Relaxed structures: Pnnm PtGe2(110) on Pm-3n Mo3Si(110)

4 cells of PtGe2(110) on 3 of Mo3Si(110), with [1-10] along [1-11]; the film is strained by +1.8% and −0.2% in the plane and −0.4% along its normal. The learned potential PET-MAD placed the film on the substrate, for up to three pairs of terminations. DFT then relaxed up to 6 Å on each side of the interface, with the rest of the substrate held and the rest of the film rigid, and the same atoms of each slab alone.

The interface (48 Ge, 72 Mo, 24 Pt and 24 Si atoms), relaxed in r2SCAN+rVV10:
168
Lattice="4.8845 6.9077 0 -9.7689 6.9077 0 0 0 38.4" pbc="T T F"
Si -2.437 3.529 6.747
Si 2.447 3.529 6.747
Si -4.877 6.836 6.743
Si 0.007 6.836 6.743
Si -2.437 10.437 6.747
Si -4.877 13.744 6.743
Mo -4.88 4.215 7.324
Mo 0.005 4.215 7.324
Mo -7.321 6.153 7.329
Mo -2.437 6.153 7.329
Mo 2.447 6.153 7.329
Mo -4.88 11.122 7.324
Mo -1.219 1.728 8.27
Mo 1.224 1.73 8.271
Mo -6.103 8.636 8.27
Mo -3.661 8.638 8.271
Mo -1.219 8.636 8.27
Mo 1.224 8.638 8.271
Mo -2.44 4.405 9.125
Mo 2.444 4.405 9.125
Mo -4.883 5.958 9.119
Mo 0.002 5.958 9.119
Mo -2.44 11.312 9.125
Mo -4.883 12.866 9.119
Si 0.002 3.447 9.949
Si -7.324 6.918 9.949
Si -2.439 6.918 9.949
Si 2.445 6.918 9.949
Si -4.882 10.354 9.949
Si 0.002 10.354 9.949
Mo 0.001 0.866 10.81
Mo -2.44 2.589 10.811
Mo -4.883 7.774 10.81
Mo 0.001 7.774 10.81
Mo -7.325 9.496 10.811
Mo -2.44 9.496 10.811
Mo -6.106 5.181 11.68
Mo -3.663 5.181 11.68
Mo -1.221 5.181 11.68
Mo 1.221 5.181 11.68
Mo 3.663 5.181 11.68
Mo -3.663 12.088 11.68
Mo 0 2.59 12.543
Mo -7.327 7.771 12.543
Mo -2.442 7.771 12.543
Mo 2.442 7.771 12.543
Mo -4.884 9.498 12.543
Mo 0 9.498 12.543
Si 0 0 13.406
Si -2.442 3.454 13.406
Si 2.442 3.454 13.406
Si -4.884 6.908 13.406
Si 0 6.908 13.406
Si -2.442 10.361 13.406
Mo -4.881 4.309 14.278
Mo -0.006 4.327 14.296
Mo -7.335 6.043 14.264
Mo -2.448 6.032 14.282
Mo 2.442 6.033 14.277
Mo -4.888 11.232 14.273
Mo -1.223 1.732 15.112
Mo 1.213 1.734 15.129
Mo -6.106 8.632 15.103
Mo -3.668 8.631 15.095
Mo -1.231 8.623 15.127
Mo 1.213 8.611 15.138
Mo -2.439 4.282 15.992
Mo 2.455 4.289 15.982
Mo -4.892 6.048 15.957
Mo -0.016 6.063 16.006
Mo -2.448 11.223 15.951
Mo -4.91 12.97 15.989
Si -7.341 6.947 16.824
Si -4.894 10.354 16.821
Si -0.022 3.429 16.872
Si -2.467 6.884 16.856
Si 2.442 6.926 16.851
Si 0.024 10.289 16.867
Mo -0.025 0.938 17.741
Mo -4.895 7.826 17.676
Mo -2.455 9.462 17.658
Mo -2.456 2.482 17.763
Mo -0.044 7.812 17.841
Mo -7.337 9.436 17.779
Mo -6.138 5.113 18.387
Mo 1.207 5.191 18.415
Mo -3.656 5.089 18.51
Mo -1.216 5.222 18.524
Mo 3.617 5.185 18.516
Mo -3.714 12.136 18.475
Mo -7.33 7.559 19.434
Mo -2.581 7.766 19.402
Mo -4.935 9.676 19.381
Mo 0.063 2.74 19.521
Mo 2.235 7.549 19.527
Mo -0.048 9.497 19.597
Ge -4.918 6.69 20.025
Ge -2.51 10.514 20.11
Ge -2.411 3.337 20.212
Ge 4.79 6.942 20.231
Ge -7.202 10.271 20.446
Ge 0.604 5.089 20.996
Ge -1.483 6.514 21.214
Ge -4.254 8.624 21.664
Pt 2.951 5.821 21.841
Pt -8.292 8.3 21.808
Pt -3.317 4.963 21.915
Pt -1.798 9.02 21.948
Pt 0.677 7.617 21.952
Pt -4.446 11.1 21.964
Pt -0.713 3.187 22.137
Pt -5.782 6.714 22.268
Ge 0.335 9.936 22.805
Ge 2.865 8.162 22.901
Ge -2.143 11.539 22.851
Ge -4.585 13.339 22.949
Ge 0.881 2.904 23.926
Ge -1.651 4.661 23.865
Ge -4.049 6.302 23.927
Ge -6.713 8.235 23.891
Ge 2.297 4.951 24.137
Ge -0.129 6.683 24.188
Ge -2.584 8.317 24.24
Ge -5.084 10.172 24.205
Ge 0.359 9.974 25.305
Ge -2.085 11.675 25.332
Ge 2.807 8.232 25.361
Ge -4.528 13.433 25.398
Pt 0.209 2.011 26.162
Pt -2.233 3.738 26.162
Pt -4.675 5.465 26.162
Pt 1.432 6.327 26.161
Pt -7.117 7.192 26.162
Pt -1.01 8.054 26.161
Pt -3.453 9.78 26.161
Pt -5.895 11.507 26.161
Ge 0.064 4.4 26.923
Ge -2.378 6.127 26.923
Ge -4.821 7.854 26.923
Ge -7.263 9.581 26.923
Ge 3.062 6.043 28.097
Ge 0.619 7.77 28.097
Ge -1.823 9.497 28.097
Ge -4.265 11.224 28.097
Ge -0.406 1.151 28.44
Ge -2.848 2.878 28.44
Ge -5.291 4.605 28.44
Ge -7.733 6.332 28.44
Ge 0.139 4.501 29.387
Ge -2.303 6.228 29.387
Ge -4.745 7.955 29.387
Ge -7.188 9.682 29.387
Pt -1.231 2.571 30.342
Pt -3.674 4.298 30.342
Pt 2.398 5.105 30.338
Pt -6.116 6.025 30.342
Pt -0.045 6.832 30.338
Pt -8.558 7.752 30.342
Pt -2.487 8.558 30.338
Pt -4.929 10.285 30.338
Ge 2.284 7.538 30.98
Ge -0.158 9.265 30.98
Ge -2.601 10.992 30.98
Ge -5.043 12.719 30.98
Ge 1.009 3.164 31.715
Ge -1.434 4.891 31.715
Ge -3.876 6.618 31.715
Ge -6.318 8.345 31.715

The strained slab of Pnnm PtGe2(110) alone (48 Ge and 24 Pt atoms), relaxed in r2SCAN+rVV10:
72
Lattice="4.8845 6.9077 0 -9.7689 6.9077 0 0 0 25.6" pbc="T T F"
Ge -0.746 0.756 7.304
Ge -3.189 2.483 7.304
Ge -5.631 4.21 7.304
Ge -8.073 5.937 7.304
Ge 0.419 4.995 7.96
Ge -2.023 6.722 7.96
Ge -4.465 8.449 7.96
Ge -6.908 10.176 7.96
Pt -0.955 3.052 8.608
Pt -3.397 4.779 8.608
Pt 2.761 5.717 8.605
Pt -5.839 6.506 8.607
Pt 0.319 7.444 8.605
Pt -8.282 8.233 8.608
Pt -2.123 9.17 8.605
Pt -4.566 10.897 8.605
Ge 2.574 8.042 9.579
Ge 0.132 9.769 9.579
Ge -2.311 11.496 9.579
Ge -4.753 13.223 9.579
Ge 0.67 2.76 10.524
Ge -1.772 4.487 10.524
Ge -4.214 6.214 10.524
Ge -6.657 7.94 10.524
Ge 2.09 4.767 10.866
Ge -0.352 6.494 10.866
Ge -2.795 8.221 10.865
Ge -5.237 9.947 10.866
Ge 2.628 8.12 12.037
Ge 0.186 9.847 12.037
Ge -2.256 11.574 12.037
Ge -4.698 13.301 12.037
Pt 0.046 1.879 12.806
Pt -2.396 3.606 12.806
Pt -4.838 5.333 12.806
Pt 1.268 6.195 12.805
Pt -7.281 7.06 12.806
Pt -1.174 7.922 12.805
Pt -3.616 9.649 12.805
Pt -6.058 11.376 12.805
Ge -0.099 4.268 13.567
Ge -2.542 5.995 13.567
Ge -4.984 7.722 13.567
Ge -7.426 9.449 13.567
Ge 2.898 5.911 14.741
Ge 0.456 7.638 14.741
Ge -1.986 9.365 14.741
Ge -4.428 11.092 14.741
Ge -0.569 1.019 15.084
Ge -3.012 2.746 15.084
Ge -5.454 4.473 15.084
Ge -7.896 6.2 15.084
Ge -0.024 4.37 16.031
Ge -2.466 6.097 16.031
Ge -4.909 7.824 16.031
Ge -7.351 9.55 16.031
Pt -1.395 2.439 16.986
Pt -3.837 4.166 16.986
Pt 2.234 4.973 16.982
Pt -6.279 5.893 16.986
Pt -0.208 6.7 16.982
Pt -8.721 7.62 16.986
Pt -2.65 8.427 16.982
Pt -5.092 10.154 16.982
Ge 2.121 7.407 17.624
Ge -0.321 9.134 17.624
Ge -2.764 10.861 17.624
Ge -5.206 12.588 17.624
Ge 0.845 3.033 18.359
Ge -1.597 4.759 18.359
Ge -4.039 6.487 18.359
Ge -6.481 8.213 18.359

The interface (48 Ge, 72 Mo, 24 Pt and 24 Si atoms), relaxed in r2SCAN+rVV10:
168
Lattice="4.8845 6.9077 0 -9.7689 6.9077 0 0 0 40.32" pbc="T T F"
Si -4.877 6.823 7.439
Si 0.007 6.823 7.439
Si -4.877 13.731 7.439
Mo -7.321 6.243 8.138
Mo -2.437 6.243 8.138
Mo 2.447 6.243 8.138
Mo -4.878 4.251 8.201
Mo 0.006 4.251 8.201
Mo -4.878 11.159 8.201
Mo -1.197 1.677 9.068
Mo -8.566 8.586 9.071
Mo -6.082 8.585 9.068
Mo -3.682 8.586 9.071
Mo -1.197 8.585 9.068
Mo 1.203 8.586 9.071
Mo -2.442 4.346 9.709
Mo 2.442 4.346 9.709
Mo -2.442 11.253 9.709
Mo -4.885 5.957 9.863
Mo 0 5.957 9.863
Mo -4.885 12.865 9.863
Si 0 3.431 10.709
Si -7.326 6.879 10.718
Si -2.441 6.879 10.718
Si 2.443 6.879 10.718
Si -4.884 10.339 10.709
Si 0 10.339 10.709
Mo -2.442 2.606 11.531
Mo -7.326 9.514 11.531
Mo -2.442 9.514 11.531
Mo 0 0.858 11.571
Mo -4.884 7.766 11.571
Mo 0 7.766 11.571
Mo -6.111 5.164 12.418
Mo -3.661 5.163 12.417
Mo -1.227 5.164 12.418
Mo 1.223 5.163 12.417
Mo -6.111 12.072 12.418
Mo -3.661 12.07 12.417
Mo 0 2.59 13.272
Mo -7.327 7.771 13.272
Mo -2.442 7.771 13.272
Mo 2.442 7.771 13.272
Mo -4.884 9.498 13.272
Mo 0 9.498 13.272
Si 0 0 14.135
Si -2.442 3.454 14.135
Si 2.442 3.454 14.135
Si -4.884 6.908 14.135
Si 0 6.908 14.135
Si -2.442 10.361 14.135
Mo -4.884 4.317 14.999
Mo 0 4.317 14.999
Mo -7.327 6.044 14.999
Mo -2.442 6.044 14.999
Mo 2.442 6.044 14.999
Mo -4.884 11.225 14.999
Mo -1.229 1.716 15.828
Mo -8.551 8.626 15.839
Mo -6.101 8.636 15.834
Mo -3.665 8.64 15.841
Mo 1.211 8.635 15.85
Mo -1.22 8.623 15.854
Mo -2.457 4.292 16.699
Mo 2.449 4.309 16.699
Mo -4.877 6.066 16.704
Mo -0.013 6.059 16.713
Mo -2.436 11.21 16.71
Mo -4.886 12.941 16.7
Si -0.012 3.441 17.516
Si -7.309 6.937 17.562
Si -2.444 6.92 17.603
Si 2.421 6.91 17.581
Si -4.886 10.333 17.599
Si -0.015 10.332 17.618
Mo -0.031 0.903 18.375
Mo -2.469 2.493 18.408
Mo -7.314 9.429 18.416
Mo -2.46 9.398 18.444
Mo -4.846 7.833 18.465
Mo -0.012 7.83 18.52
Mo -6.096 5.198 19.201
Mo -1.203 5.188 19.18
Mo 1.207 5.176 19.195
Mo 3.636 5.188 19.25
Mo -3.689 12.108 19.191
Mo -3.662 5.183 19.262
Mo 0.022 2.758 20.052
Mo -7.318 7.594 20.163
Mo 2.426 7.544 20.295
Mo -2.452 7.605 20.339
Mo -0.039 9.63 20.315
Mo -4.925 9.734 20.308
Si -2.419 3.303 20.724
Si -2.453 10.422 20.668
Si 2.362 3.371 20.821
Ge -9.647 6.992 20.926
Ge -5.013 7.156 21.02
Ge 0.007 6.828 21.091
Ge -3.347 5.332 21.878
Ge -0.46 3.246 22.394
Ge -4.186 11.187 22.386
Ge 2.8 6.098 22.49
Ge -1.451 9.2 22.554
Pt -2.873 2.885 23.061
Pt -7.84 6.244 23.096
Pt -4.107 8.697 23.11
Pt -6.504 10.573 23.055
Pt -1.837 6.89 23.202
Pt -0.559 0.926 23.306
Pt -5.271 4.393 23.291
Pt 0.692 5.182 23.373
Ge -6.446 8.1 23.907
Ge 1.185 2.775 24.229
Ge -4.135 6.45 24.214
Ge -1.586 4.715 24.26
Ge -2.112 11.728 25.034
Ge 2.701 8.294 25.084
Ge 0.412 9.87 25.134
Ge -4.481 13.361 25.108
Ge -1.081 7.865 25.418
Ge -3.524 9.646 25.395
Ge -5.924 11.355 25.428
Ge 1.368 6.22 25.48
Ge -6.48 8.027 26.459
Ge 0.867 2.832 26.632
Ge -4.061 6.307 26.647
Ge -1.599 4.559 26.674
Pt -1.461 2.177 27.379
Pt -3.903 3.904 27.379
Pt 2.201 4.769 27.378
Pt -6.346 5.631 27.379
Pt -0.241 6.496 27.378
Pt -8.788 7.358 27.379
Pt -2.683 8.223 27.378
Pt -5.126 9.95 27.378
Ge 3.569 6.696 28.14
Ge 1.126 8.423 28.14
Ge -1.316 10.15 28.14
Ge -3.758 11.877 28.14
Ge 0.571 5.052 29.314
Ge -1.871 6.779 29.314
Ge -4.313 8.506 29.314
Ge -6.756 10.233 29.314
Ge -0.846 3.037 29.657
Ge -3.288 4.764 29.657
Ge -5.73 6.491 29.657
Ge -8.172 8.218 29.657
Ge 3.494 6.594 30.604
Ge 1.051 8.321 30.604
Ge -1.391 10.048 30.604
Ge -3.833 11.775 30.604
Pt -0.02 1.617 31.559
Pt -2.463 3.344 31.559
Pt -4.905 5.071 31.559
Pt 1.235 5.991 31.555
Pt -7.347 6.798 31.559
Pt -1.207 7.718 31.555
Pt -3.65 9.445 31.555
Pt -6.092 11.172 31.555
Ge 1.349 3.557 32.197
Ge -1.093 5.284 32.197
Ge -3.536 7.011 32.197
Ge -5.978 8.738 32.197
Ge 2.624 7.931 32.931
Ge 0.182 9.658 32.931
Ge -2.26 11.385 32.931
Ge -4.703 13.112 32.931
